Relaxed structures from a DFT study of P on O's site in HfZrO4 (P21)

They can include metastable forms and reference structures, such as a clean host or a free molecule. Learned potentials proposed many of the starting structures, and made any amorphous part.

A periodic cell (Hf16O63PZr16, charge +2, atomic moments summing to 0.8 μB), relaxed in r2SCAN:
96
Lattice="-0.0046 0 10.5321 10.0993 0 5.2652 -0.0023 10.1551 5.266" pbc="T T T"
O 2.176 0.533 1.863
Zr 1.36 2.43 2.211
Zr 3.891 0.007 2.824
O 0.218 1.244 3.855
O 5.28 1.287 3.873
O 0.16 6.271 3.909
O 7.882 0.75 4.509
P 0.664 3.205 4.483
O 2.891 0.707 4.565
O 2.868 5.767 4.585
Hf 3.956 2.509 5.025
Hf 6.231 0.005 5.439
O 1.931 3.121 5.594
Hf 1.152 5.391 5.601
O 2.123 8.207 5.924
O 7.276 3.353 6.024
O 9.965 1.248 6.381
O 4.891 1.295 6.464
O 4.857 6.367 6.487
O 4.793 3.813 6.604
O 0.041 4.008 6.915
O 7.265 0.789 7.128
O 2.192 0.755 7.167
O 7.172 5.774 7.23
O 2.192 5.853 7.257
Zr 6.243 2.576 7.7
Zr 1.147 2.545 7.844
Zr 6.206 7.636 7.753
Zr 1.16 7.699 7.811
Zr 3.859 0.015 8.046
Zr 3.892 5.119 8.089
Zr 8.833 5.064 8.057
O 2.919 3.257 8.506
O 2.902 8.339 8.628
O 7.901 8.376 8.603
O 8.029 3.189 8.711
O 0.178 1.24 9.116
O 5.26 1.275 9.119
O 0.197 6.365 9.183
O 5.225 6.38 9.163
O 5.294 3.834 9.283
O 0.194 8.918 9.335
O 5.248 8.908 9.32
O 0.161 3.79 9.465
O 7.831 0.543 9.74
O 2.86 0.764 9.814
O 7.873 5.866 9.823
O 2.857 5.821 9.858
Hf 3.944 2.553 10.305
Hf 3.865 7.633 10.379
Hf 8.867 7.638 10.357
Hf 8.566 2.205 10.547
Hf 1.152 5.114 10.725
Hf 6.199 5.151 10.722
Hf 1.209 10.146 10.733
O 2.267 3.313 11.127
O 7.239 8.392 11.248
O 7.223 3.417 11.295
O 2.18 8.348 11.258
O 4.864 1.294 11.744
O 9.945 1.293 11.775
O 4.828 6.383 11.764
O 9.817 6.474 11.824
O 4.862 3.851 11.878
O 4.863 8.91 11.929
O 9.924 8.922 11.912
O 7.356 0.933 12.24
O 2.136 5.777 12.482
O 7.18 5.811 12.472
Zr 6.203 2.623 12.999
Zr 1.149 7.601 13.006
Zr 6.226 7.628 13.02
Zr 8.904 0.016 13.32
Zr 3.851 5.077 13.31
Zr 8.93 10.151 13.259
Zr 8.892 5.12 13.39
O 3.089 3.092 13.729
O 7.969 8.291 13.845
O 7.943 3.26 13.892
O 2.849 8.347 13.889
O 5.208 6.351 14.406
O 5.292 3.83 14.582
O 0.157 8.847 14.565
O 5.216 8.878 14.584
O 7.874 5.862 15.144
Hf 3.852 7.587 15.612
Hf 8.907 7.651 15.64
Hf 8.893 2.528 15.656
Hf 1.188 10.071 15.896
Hf 6.193 5.115 15.962
Hf 6.125 10.1 15.964
O 7.221 8.377 16.531
O 9.854 6.358 17.036
O 4.829 8.893 17.191
O 9.907 8.903 17.193
O 9.97 3.794 17.312

A periodic cell (Hf16O63PZr16, charge +5), relaxed in r2SCAN:
96
Lattice="-0.0046 0 10.5321 10.0993 0 5.2652 -0.0023 10.1551 5.266" pbc="T T T"
O 2.224 0.683 1.821
Zr 1.287 2.38 2.34
Zr 3.903 0 2.838
O 2.667 3.363 3.48
O 0.108 1.389 3.811
O 5.203 1.3 3.891
O 0.271 6.264 4.171
O 2.78 0.821 4.497
O 7.822 0.761 4.481
O 2.922 5.835 4.619
Hf 3.806 2.538 5.114
Hf 1.153 0.078 5.421
Hf 6.192 0.027 5.455
Hf 1.469 5.124 5.712
O 7.325 3.339 5.971
O 2.19 8.315 6.016
O 2.118 3.272 6.165
O 9.917 1.129 6.386
O 4.825 1.29 6.483
O 4.737 6.413 6.527
O 4.85 3.824 6.652
Zr 8.511 4.767 6.955
O 2.231 0.601 7.124
O 7.198 0.722 7.166
O 6.861 5.74 7.313
O 2.246 5.829 7.368
Zr 6.217 2.522 7.748
Zr 6.21 7.656 7.796
Zr 1.204 7.623 7.862
Zr 1.482 2.29 7.991
Zr 4.021 5.134 8.168
O 7.987 3.153 8.552
O 3.041 3.335 8.669
O 7.937 8.291 8.714
O 2.912 8.358 8.672
O 0.126 1.145 9.105
O 0.273 3.777 9.112
O 5.248 1.259 9.17
P 9.26 5.13 9.304
O 0.202 6.376 9.287
O 5.322 6.4 9.296
O 5.248 8.926 9.343
O 0.207 8.963 9.329
O 5.351 3.831 9.371
O 2.699 0.948 9.666
O 7.869 0.521 9.759
O 2.938 5.841 9.892
O 8.04 5.795 10.028
O 9.872 4.015 10.22
Hf 8.672 2.231 10.41
Hf 3.975 2.565 10.383
Hf 3.886 7.651 10.421
Hf 8.956 7.702 10.526
Hf 1.288 5.069 10.676
Hf 6.169 5.091 10.831
O 2.347 3.341 11.271
O 7.272 3.35 11.279
O 2.16 8.345 11.259
O 7.271 8.404 11.304
O 4.873 1.275 11.772
O 9.998 1.459 11.759
O 4.815 6.365 11.839
O 9.925 6.188 11.945
O 4.868 8.895 11.935
O 4.896 3.826 11.978
O 9.948 8.807 11.967
O 7.333 0.858 12.306
O 2.106 5.811 12.48
O 7.176 5.79 12.553
Zr 6.238 2.556 13.035
Zr 1.196 7.635 12.963
Zr 6.23 7.633 13.038
Zr 3.809 5.09 13.335
Zr 3.928 10.128 13.335
Zr 8.912 10.138 13.257
Zr 8.841 5.189 13.551
O 7.955 3.308 13.873
O 8 8.169 13.901
O 2.849 8.376 13.936
O 5.223 6.36 14.445
O 5.139 3.799 14.599
O 0.177 8.804 14.606
O 5.252 8.885 14.599
O 7.92 5.725 15.38
Hf 8.977 2.409 15.47
Hf 3.866 7.664 15.658
Hf 8.963 7.713 15.686
Hf 5.961 5.122 15.941
Hf 1.205 10.057 15.92
Hf 6.169 10.111 16.01
O 7.268 8.373 16.606
O 10.068 3.605 16.952
O 9.873 6.334 17.048
O 4.861 8.913 17.208
O 9.912 8.94 17.184
Zr 8.846 10.073 18.586

A periodic cell (Hf16O63PZr16, charge +4, atomic moments summing to 0.7 μB), relaxed in r2SCAN:
96
Lattice="-0.0046 0 10.5321 10.0993 0 5.2652 -0.0023 10.1551 5.266" pbc="T T T"
O 2.128 0.561 1.893
Zr 1.142 2.407 1.999
O 2.731 3.117 3.443
O 5.274 1.287 3.866
O 0.131 6.266 3.927
O 0.53 1.857 4.227
P 1.349 3.254 4.335
O 2.962 0.651 4.621
O 2.837 5.774 4.586
Hf 4.07 2.451 5.157
Hf 6.226 0.012 5.421
Hf 1.109 5.39 5.607
O 2.165 3.09 5.797
O 2.147 8.203 5.931
O 7.223 3.299 5.986
O 9.84 1.192 6.384
O 4.906 1.266 6.524
O 4.845 6.346 6.486
O 4.851 3.797 6.661
O 7.204 0.84 7.123
O 2.188 0.701 7.229
O 7.173 5.761 7.211
O 2.123 5.804 7.278
Zr 1.14 2.549 7.78
Zr 6.301 2.602 7.765
Zr 6.2 7.625 7.75
Zr 1.175 7.723 7.819
Zr 8.838 5.084 8.038
Zr 3.868 5.092 8.09
Zr 3.872 10.153 8.082
O 2.912 3.212 8.527
O 2.911 8.335 8.618
O 7.88 8.389 8.649
O 8.132 3.248 8.755
O 0.192 1.263 9.13
O 5.289 1.276 9.147
O 0.187 6.443 9.196
O 5.203 6.367 9.157
O 0.175 3.845 9.279
O 5.266 3.827 9.312
O 5.269 8.892 9.322
O 0.148 9.106 9.279
O 7.944 0.607 9.684
O 2.896 0.704 9.85
O 2.848 5.817 9.849
O 7.822 5.905 9.817
Hf 3.932 2.521 10.307
Hf 8.875 7.635 10.334
Hf 3.864 7.63 10.359
Hf 8.611 2.245 10.62
Hf 1.131 5.136 10.67
Hf 6.172 5.134 10.705
Hf 1.262 10.13 10.78
O 2.213 3.289 11.109
O 7.13 3.375 11.244
O 2.168 8.309 11.243
O 7.41 8.578 11.422
O 9.957 1.232 11.807
O 4.874 1.274 11.759
O 9.95 3.862 11.833
O 4.795 6.37 11.774
O 4.751 3.815 11.942
O 9.773 6.454 11.853
O 4.886 8.887 11.902
O 9.984 8.872 11.87
O 7.409 0.985 12.182
O 2.1 5.725 12.473
O 7.142 5.801 12.452
Zr 6.172 2.618 12.982
Zr 1.173 7.582 13.011
Zr 6.153 7.587 13.02
Zr 8.672 9.871 13.088
Zr 8.922 0.007 13.321
Zr 3.834 5.138 13.324
Zr 3.884 10.15 13.343
Zr 8.871 5.154 13.361
O 7.905 3.303 13.852
O 7.915 8.174 13.91
O 2.9 8.294 13.869
O 5.203 6.342 14.416
O 0.172 8.84 14.549
O 5.177 3.818 14.572
O 5.256 8.875 14.584
O 7.852 0.778 14.994
O 7.899 5.813 15.138
Hf 8.851 2.56 15.561
Hf 3.872 7.595 15.636
Hf 8.941 7.675 15.678
Hf 1.197 10.047 15.888
Hf 6.2 5.09 15.96
Hf 6.188 10.121 15.96
O 7.26 8.407 16.559
O 9.863 6.361 17.038
O 9.845 3.809 17.106
O 4.859 8.896 17.186
O 9.93 8.877 17.2

A periodic cell (Hf16O63PZr16, charge +7), relaxed in r2SCAN:
96
Lattice="-0.0046 0 10.5321 10.0993 0 5.2652 -0.0023 10.1551 5.266" pbc="T T T"
O 2.239 0.737 1.8
Zr 1.274 2.4 2.397
O 2.512 3.517 3.646
O 5.193 1.291 3.889
O 0.037 1.456 3.925
O 2.754 0.877 4.422
Hf 3.784 2.52 5.134
Hf 6.218 0.042 5.444
Hf 1.195 0.078 5.417
Hf 1.465 5.006 5.588
O 2.26 8.408 6.027
O 7.432 3.456 6.114
O 2.147 3.236 6.242
O 9.941 1.167 6.447
O 4.898 1.341 6.498
O 4.753 6.386 6.489
O 4.866 3.819 6.673
O 2.331 0.659 7.068
O 7.286 0.887 7.123
O 2.246 5.795 7.226
O 6.912 5.739 7.316
Zr 6.184 2.554 7.713
Zr 1.239 7.608 7.757
Zr 6.219 7.647 7.78
Zr 8.942 0.006 7.987
Zr 1.516 2.234 8.075
Zr 3.993 5.152 8.145
Zr 3.897 10.141 8.072
O 2.921 8.363 8.644
O 7.946 8.245 8.707
O 2.953 3.445 8.786
O 8.235 3.606 8.781
O 9.966 5.421 8.875
O 0.172 6.355 9.097
O 0.14 1.068 9.187
O 5.25 1.278 9.155
O 0.228 3.719 9.157
O 5.309 6.399 9.283
O 5.276 8.937 9.326
O 0.25 8.986 9.282
O 5.347 3.824 9.353
O 2.692 0.994 9.636
O 7.805 0.544 9.69
P 8.899 4.664 9.677
O 2.916 5.923 9.819
O 7.894 5.741 10.065
Hf 3.972 2.545 10.395
Hf 3.923 7.683 10.381
Hf 8.917 7.668 10.519
Hf 1.359 4.995 10.577
Hf 8.622 2.008 10.741
O 9.645 3.914 10.795
Hf 6.042 5.084 10.868
O 2.225 8.429 11.238
O 2.35 3.326 11.341
O 7.168 3.308 11.274
O 7.295 8.453 11.314
O 10.018 6.26 11.64
O 4.911 1.258 11.776
O 10.058 1.348 11.915
O 4.785 6.392 11.851
O 9.947 8.833 11.922
O 4.915 8.927 11.923
O 4.828 3.822 12.019
O 7.457 0.908 12.232
O 2.147 5.832 12.381
O 7.192 5.798 12.544
Zr 1.306 7.644 12.879
Zr 6.228 7.634 13.041
Zr 6.201 2.561 13.064
Zr 3.96 10.138 13.325
Zr 3.764 5.117 13.372
Zr 8.834 5.135 13.508
O 7.898 3.32 13.939
O 7.994 8.229 13.865
O 2.891 8.439 13.905
O 5.21 6.337 14.45
O 5.094 3.791 14.633
O 0.23 8.628 14.593
O 5.276 8.879 14.591
O 7.822 0.762 14.982
O 2.723 6.028 15.023
O 7.974 5.738 15.382
Hf 8.958 2.414 15.543
Hf 3.871 7.67 15.639
Hf 8.997 7.756 15.593
Hf 1.202 10.056 15.94
Hf 6.013 5.104 15.956
Hf 6.165 10.077 16
O 7.312 8.384 16.594
O 10.024 6.403 16.849
O 10.058 3.644 17.012
O 4.889 8.895 17.201
O 9.946 8.927 17.155
Zr 8.689 5.034 17.47
Zr 8.905 10.01 18.622

A periodic cell (Hf16O63PZr16, charge +6, atomic moments summing to 0.7 μB), relaxed in r2SCAN:
96
Lattice="-0.0046 0 10.5321 10.0993 0 5.2652 -0.0023 10.1551 5.266" pbc="T T T"
O 2.24 0.683 1.806
Zr 1.285 2.365 2.379
O 2.616 3.409 3.538
O 5.202 1.297 3.894
O 0.056 1.407 3.855
O 0.092 6.013 4.037
O 2.773 0.838 4.466
O 2.842 5.906 4.572
Hf 3.782 2.529 5.129
Hf 1.196 0.053 5.431
Hf 6.218 0.037 5.455
Hf 1.416 5.082 5.644
O 7.378 3.414 6.021
O 2.214 8.33 6.02
O 2.122 3.264 6.192
O 9.943 1.129 6.401
O 4.885 1.33 6.505
O 4.726 6.402 6.513
O 4.856 3.819 6.67
O 2.303 0.638 7.093
O 7.28 0.872 7.124
O 6.855 5.728 7.33
O 2.221 5.808 7.309
Zr 6.202 2.565 7.734
Zr 1.22 7.609 7.825
Zr 6.205 7.648 7.802
Zr 1.504 2.259 8.031
Zr 3.906 10.146 8.093
Zr 3.984 5.15 8.155
O 3.009 3.375 8.715
O 8.114 3.535 8.724
O 7.934 8.267 8.715
O 2.916 8.358 8.669
O 0.139 1.095 9.139
O 5.253 1.279 9.156
O 0.246 3.746 9.183
O 0.181 6.365 9.219
O 5.291 6.405 9.293
O 5.265 8.934 9.342
O 0.231 8.973 9.312
O 5.349 3.827 9.363
P 9.002 4.827 9.382
O 2.698 0.961 9.649
O 7.816 0.56 9.689
O 2.922 5.872 9.868
O 7.916 5.743 10.033
Hf 3.97 2.551 10.393
O 9.785 3.918 10.402
Hf 3.895 7.671 10.412
Hf 8.959 7.619 10.503
Hf 8.65 2.107 10.617
Hf 1.326 5.029 10.642
Hf 6.095 5.083 10.852
O 2.326 3.306 11.286
O 7.226 3.345 11.303
O 2.184 8.37 11.272
O 7.308 8.434 11.31
O 4.913 1.263 11.776
O 10.05 1.395 11.837
O 4.792 6.381 11.849
O 9.916 6.187 11.875
O 9.95 8.791 11.944
O 4.902 8.919 11.93
O 4.851 3.815 12.001
O 7.454 0.93 12.217
O 2.12 5.799 12.446
O 7.173 5.799 12.559
Zr 1.225 7.6 12.962
Zr 6.234 7.637 13.032
Zr 6.229 2.564 13.054
Zr 8.931 10.137 13.243
Zr 3.95 10.133 13.335
Zr 3.789 5.104 13.356
Zr 8.84 5.179 13.523
O 7.941 3.322 13.911
O 7.991 8.215 13.896
O 2.862 8.401 13.925
O 5.214 6.359 14.448
O 5.116 3.798 14.622
O 0.203 8.707 14.607
O 5.264 8.888 14.597
O 7.807 0.776 14.97
O 7.92 5.762 15.387
Hf 8.982 2.391 15.512
Hf 3.863 7.667 15.647
Hf 8.988 7.754 15.643
Hf 5.95 5.125 15.946
Hf 1.203 10.036 15.924
Hf 6.176 10.097 16
O 7.303 8.403 16.62
O 9.952 6.373 16.943
O 10.049 3.622 17.063
O 4.878 8.903 17.207
O 9.936 8.927 17.184
Zr 8.566 4.943 17.384
Zr 8.872 10.028 18.609

A periodic cell (Hf16O63PZr16, charge +3), relaxed in r2SCAN:
96
Lattice="-0.0046 0 10.5321 10.0993 0 5.2652 -0.0023 10.1551 5.266" pbc="T T T"
O 0.011 1.33 1.208
Zr 1.185 3.007 2.378
P 1.66 0.651 2.925
O 2.917 3.311 3.391
O 0.337 1.214 3.729
O 5.194 1.281 3.911
O 0.15 6.352 3.888
O 0.152 3.851 4.057
O 2.655 0.609 4.28
O 2.818 5.879 4.538
O 7.922 0.725 4.591
Hf 3.917 2.643 5.127
Hf 6.229 0.036 5.471
Hf 1.164 5.115 5.451
O 7.201 3.239 5.929
O 2.192 3.294 5.948
O 2.24 8.473 5.983
O 4.86 6.347 6.446
O 4.802 1.288 6.461
O 4.843 3.835 6.628
O 2.187 0.718 7.135
O 7.195 5.762 7.15
O 7.194 0.744 7.188
O 2.158 5.848 7.165
Zr 1.174 2.571 7.708
Zr 6.216 2.595 7.721
Zr 6.295 7.553 7.709
Zr 1.208 7.715 7.724
Zr 3.846 5.121 8.047
Zr 4.18 10.008 8.036
Zr 3.882 0.018 8.084
Zr 8.88 5.127 8.07
O 2.895 3.254 8.578
O 7.941 3.256 8.594
O 3.021 8.252 8.576
O 7.953 8.303 8.597
O 0.154 1.262 9.071
O 5.24 1.285 9.139
O 0.185 6.377 9.094
O 5.233 6.36 9.134
O 0.201 3.821 9.275
O 5.243 3.829 9.301
O 5.335 8.903 9.295
O 0.154 8.884 9.376
O 7.966 0.768 9.81
O 2.85 5.83 9.832
O 7.859 5.826 9.814
O 2.81 0.77 9.892
Hf 3.873 2.565 10.335
Hf 8.865 2.602 10.375
Hf 3.875 7.599 10.352
Hf 8.885 7.611 10.375
Hf 1.121 5.153 10.606
Hf 6.26 0.014 10.656
Hf 6.183 5.096 10.692
Hf 1.087 10.027 10.901
O 2.193 3.336 11.176
O 7.229 3.287 11.232
O 7.221 8.388 11.239
O 2.185 8.291 11.254
O 4.795 1.24 11.748
O 9.871 1.274 11.687
O 4.815 6.354 11.742
O 9.903 6.378 11.738
O 4.851 3.807 11.916
O 9.9 3.824 11.906
O 4.84 8.911 11.909
O 9.857 8.895 11.868
O 7.187 5.804 12.431
O 7.135 0.712 12.463
O 2.052 5.639 12.491
Zr 6.209 2.574 13
Zr 1.184 7.553 13.049
Zr 6.196 7.625 12.98
Zr 8.846 0.011 13.324
Zr 3.866 5.109 13.327
Zr 8.911 5.113 13.294
Zr 8.829 10.099 13.28
O 7.931 3.247 13.863
O 7.913 8.344 13.855
O 2.874 8.354 13.876
O 5.223 6.364 14.392
O 5.247 3.836 14.568
O 0.168 8.873 14.574
O 5.237 8.905 14.582
O 7.901 5.825 15.069
Hf 8.918 2.562 15.595
Hf 3.87 7.617 15.616
Hf 8.908 7.595 15.615
Hf 1.088 10.115 15.834
Hf 6.225 5.086 15.928
O 7.293 8.396 16.491
O 9.897 6.401 16.992
O 9.772 3.917 17.069
O 4.961 8.839 17.15
O 9.923 8.879 17.269

A periodic cell (Hf16O63PZr16, charge +2, atomic moments summing to 0.7 μB), relaxed in r2SCAN:
96
Lattice="-0.0046 0 10.5321 10.0993 0 5.2652 -0.0023 10.1551 5.266" pbc="T T T"
Zr 1.159 2.876 2.389
P 1.668 0.398 2.591
O 2.885 3.256 3.367
O 0.55 1.128 3.629
O 5.311 1.297 3.934
O 0.141 6.324 3.88
O 0.152 3.787 4.064
O 2.926 0.64 4.598
O 7.924 0.701 4.578
O 2.806 5.858 4.553
Hf 3.873 2.561 5.126
Hf 6.239 0.023 5.485
Hf 1.148 5.101 5.455
O 7.201 3.254 5.946
O 2.178 8.432 5.947
O 2.186 3.294 5.961
O 9.957 1.338 6.425
O 4.831 1.29 6.508
O 4.84 6.355 6.458
O 4.836 3.83 6.652
O 2.158 0.693 7.216
O 7.193 0.726 7.202
O 2.141 5.828 7.173
O 7.181 5.778 7.159
Zr 1.163 2.562 7.705
Zr 6.194 2.585 7.732
Zr 6.243 7.577 7.717
Zr 1.184 7.715 7.718
Zr 3.871 0.009 8.099
Zr 3.828 5.107 8.058
Zr 8.861 5.111 8.066
Zr 4.139 10.097 8.145
O 2.882 3.234 8.595
O 7.934 3.241 8.598
O 3.009 8.215 8.588
O 7.928 8.303 8.59
O 0.123 1.257 9.035
O 5.226 6.349 9.142
O 0.177 6.377 9.113
O 5.233 1.278 9.171
O 0.183 3.815 9.294
O 5.229 3.818 9.319
O 5.316 8.887 9.341
O 0.139 8.882 9.373
O 7.987 0.77 9.802
O 7.852 5.797 9.825
O 2.792 0.752 9.922
O 2.853 5.796 9.851
Hf 3.855 2.553 10.36
Hf 8.829 2.608 10.405
Hf 3.872 7.601 10.363
Hf 8.862 7.593 10.361
Hf 1.12 5.138 10.629
Hf 6.243 0.022 10.685
Hf 6.158 5.105 10.7
Hf 1.207 10.073 10.806
O 2.169 3.308 11.194
O 7.2 3.307 11.236
O 2.181 8.276 11.249
O 7.189 8.342 11.236
O 9.941 1.289 11.6
O 9.888 6.368 11.741
O 4.809 1.264 11.784
O 4.8 6.354 11.76
O 9.778 8.868 11.829
O 4.824 3.818 11.922
O 9.876 3.824 11.924
O 4.835 8.908 11.943
O 7.192 0.77 12.425
O 7.171 5.796 12.444
O 2.056 5.663 12.488
Zr 6.193 2.596 13.007
Zr 1.165 7.572 13.029
Zr 6.184 7.62 13.001
Zr 3.838 5.101 13.344
Zr 8.901 5.125 13.315
Zr 8.839 10.096 13.282
O 7.907 3.272 13.864
O 2.87 8.333 13.879
O 7.902 8.342 13.865
O 5.202 6.358 14.407
O 5.206 3.827 14.585
O 0.15 8.849 14.55
O 5.226 8.9 14.613
O 7.878 5.834 15.085
Hf 8.881 2.558 15.585
Hf 3.849 7.627 15.637
Hf 8.906 7.615 15.635
Hf 1.031 10.125 15.812
Hf 6.196 5.08 15.943
O 7.279 8.419 16.508
O 9.878 6.392 16.998
O 9.806 3.903 17.111
O 4.918 8.882 17.191
O 9.94 8.895 17.231
Zr 8.852 10.138 18.545

A periodic cell (Hf32O127PZr32, charge -1), relaxed in r2SCAN:
192
Lattice="10.1016 -10.1551 -0.0009 -10.1016 -10.1551 0.0009 -10.097 0 -10.5312" pbc="T T T"
Hf -13.972 -15.235 -10.374
Hf -8.934 -15.204 -10.372
Hf -13.959 -10.157 -10.371
Hf -3.856 -10.153 -10.359
Hf -8.921 -10.137 -10.362
Hf -13.986 -5.073 -10.352
Hf -8.916 -5.045 -10.353
O -7.992 -1.965 -9.993
O -2.912 -12.003 -9.875
O -7.902 -17.002 -9.816
O -12.924 -11.95 -9.839
O -7.892 -11.943 -9.84
O -12.947 -6.875 -9.834
O -7.895 -6.872 -9.841
O -2.864 -6.882 -9.849
O -0.252 -8.815 -9.394
O -5.254 -13.959 -9.33
O -10.286 -13.918 -9.337
O -0.334 -11.436 -9.268
O -15.322 -8.888 -9.31
O -10.294 -8.863 -9.33
O -5.233 -8.88 -9.329
O -10.29 -3.792 -9.325
O -5.23 -3.814 -9.348
O -10.331 -16.431 -9.162
O -5.234 -16.5 -9.121
O -15.284 -11.454 -9.142
O -10.268 -11.395 -9.138
O -5.237 -11.415 -9.125
O -10.275 -6.324 -9.135
O -5.223 -6.343 -9.121
O -12.983 -14.531 -8.626
O -7.954 -14.524 -8.604
O -2.886 -14.531 -8.608
O -12.994 -9.455 -8.596
O -2.865 -9.46 -8.616
O -7.939 -9.439 -8.61
O -7.936 -4.379 -8.609
P -8.197 -20.004 -8.291
Zr -13.928 -12.729 -8.069
Zr -8.909 -12.663 -8.071
Zr -3.844 -12.671 -8.07
Zr -13.939 -7.576 -8.066
Zr -8.907 -7.588 -8.074
Zr -3.846 -7.616 -8.06
Zr -8.861 -2.404 -8.117
Zr -8.964 -17.63 -8.038
Zr -1.076 -10.112 -7.764
Zr -11.28 -15.183 -7.721
Zr -6.23 -15.211 -7.729
Zr -11.268 -10.131 -7.736
Zr -6.224 -10.137 -7.74
Zr -6.234 -5.052 -7.73
Zr -11.24 -5.021 -7.739
Zr -16.05 -10.215 -7.649
O -7.217 -17.038 -7.157
O -12.226 -11.999 -7.206
O -7.195 -11.98 -7.198
O -2.143 -11.969 -7.211
O -12.234 -6.898 -7.198
O -7.197 -6.914 -7.198
O -2.157 -6.874 -7.184
O -7.032 -2.059 -7.226
O -9.907 -13.925 -6.669
O -4.86 -13.947 -6.674
O -9.902 -8.858 -6.68
O -4.867 -8.879 -6.674
O -9.873 -3.755 -6.677
O -4.826 -3.833 -6.662
O -14.85 -8.843 -6.59
O 0.136 -8.764 -6.567
O -4.846 -16.477 -6.478
O -9.934 -16.431 -6.451
O -9.888 -11.396 -6.484
O -4.844 -11.407 -6.47
O -4.845 -6.354 -6.457
O -9.891 -6.313 -6.476
O -14.854 -11.463 -6.413
O 0.168 -11.394 -6.438
O -7.245 -14.475 -5.965
O -2.181 -14.476 -5.98
O -12.257 -9.43 -5.952
O -7.241 -9.408 -5.969
O -2.206 -9.387 -5.98
O -2.199 -4.316 -5.961
O -7.2 -4.411 -5.918
O 3.007 -9.45 -5.8
Hf -6.21 -17.765 -5.417
Hf -11.262 -12.671 -5.442
Hf -6.209 -12.676 -5.445
Hf -1.163 -12.669 -5.449
Hf -11.264 -7.594 -5.448
Hf -6.218 -7.604 -5.442
Hf -1.179 -7.594 -5.41
Hf -6.215 -2.571 -5.426
Hf -8.915 -15.214 -5.092
Hf -3.861 -15.216 -5.113
Hf -13.944 -10.127 -5.051
Hf -8.919 -10.136 -5.111
Hf -3.859 -10.136 -5.112
Hf 1.212 -10.116 -5.114
Hf -8.924 -5.051 -5.107
Hf -3.875 -5.079 -5.093
O -2.844 -17.02 -4.581
O 2.202 -11.96 -4.599
O -7.895 -11.945 -4.584
O -2.841 -11.935 -4.574
O -7.904 -6.878 -4.571
O 2.205 -6.87 -4.559
O -2.873 -6.869 -4.547
O -2.817 -1.772 -4.542
O -5.237 -13.948 -4.079
O -0.191 -13.937 -4.071
O -10.289 -8.866 -4.089
O -5.241 -8.873 -4.068
O -5.233 -3.812 -4.052
O -0.188 -3.795 -4.075
O -0.196 -8.865 -4.035
O 4.878 -8.852 -4.011
O -5.218 -16.48 -3.872
O -0.18 -16.479 -3.88
O -10.275 -11.411 -3.903
O -5.226 -11.412 -3.873
O -0.159 -11.395 -3.866
O 4.883 -11.408 -3.855
O -0.174 -6.332 -3.856
O -5.245 -6.341 -3.85
O -2.885 -14.508 -3.359
O -2.884 -19.563 -3.345
O -7.938 -14.524 -3.346
O 2.158 -14.519 -3.338
O 2.135 -9.459 -3.307
O -7.943 -9.444 -3.349
O -2.893 -9.441 -3.338
O -2.885 -4.366 -3.342
Zr -3.876 -17.737 -2.79
Zr -8.916 -12.688 -2.828
Zr -3.862 -12.671 -2.811
Zr 1.193 -12.662 -2.813
Zr -8.914 -7.589 -2.823
Zr -3.878 -7.606 -2.787
Zr 1.188 -7.603 -2.785
Zr -3.876 -2.531 -2.796
Zr -6.228 -15.222 -2.479
Zr -1.176 -15.2 -2.483
Zr -11.304 -10.153 -2.516
Zr -6.229 -10.145 -2.48
Zr -1.168 -10.129 -2.476
Zr 3.876 -10.13 -2.462
Zr -6.241 -5.07 -2.455
Zr -1.182 -5.07 -2.466
O -7.195 -11.989 -1.964
O -2.161 -17.027 -1.947
O -2.15 -11.976 -1.937
O 2.901 -11.984 -1.933
O -7.212 -6.91 -1.911
O -2.153 -6.915 -1.925
O 2.915 -6.922 -1.934
O -2.184 -1.823 -1.931
O -9.959 -8.874 -1.467
O -4.862 -13.957 -1.422
O 0.187 -13.942 -1.413
O -4.882 -8.886 -1.392
O 0.185 -8.871 -1.386
O 5.244 -8.87 -1.39
O -4.869 -3.805 -1.397
O 0.183 -3.813 -1.411
O -9.946 -11.462 -1.309
O -4.854 -16.489 -1.205
O 0.209 -16.485 -1.22
O -4.853 -11.416 -1.208
O 0.205 -11.404 -1.207
O 5.237 -11.408 -1.203
O -4.867 -6.349 -1.182
O 0.205 -6.338 -1.196
O -2.196 -14.481 -0.707
O 2.847 -14.478 -0.698
O -7.283 -9.409 -0.718
O -2.196 -9.406 -0.698
O 2.86 -9.407 -0.69
O 7.895 -9.413 -0.733
O -2.208 -4.365 -0.701
O 2.878 -4.375 -0.719
Hf -1.191 -17.739 -0.198
Hf -6.228 -12.716 -0.192
Hf -1.161 -12.673 -0.184
Hf 3.885 -12.68 -0.169
Hf -1.163 -7.598 -0.169
Hf 3.885 -7.609 -0.162
Hf -1.199 -2.552 -0.185
Hf -6.246 -7.629 -0.147
Hf -9.023 -10.176 -0.012
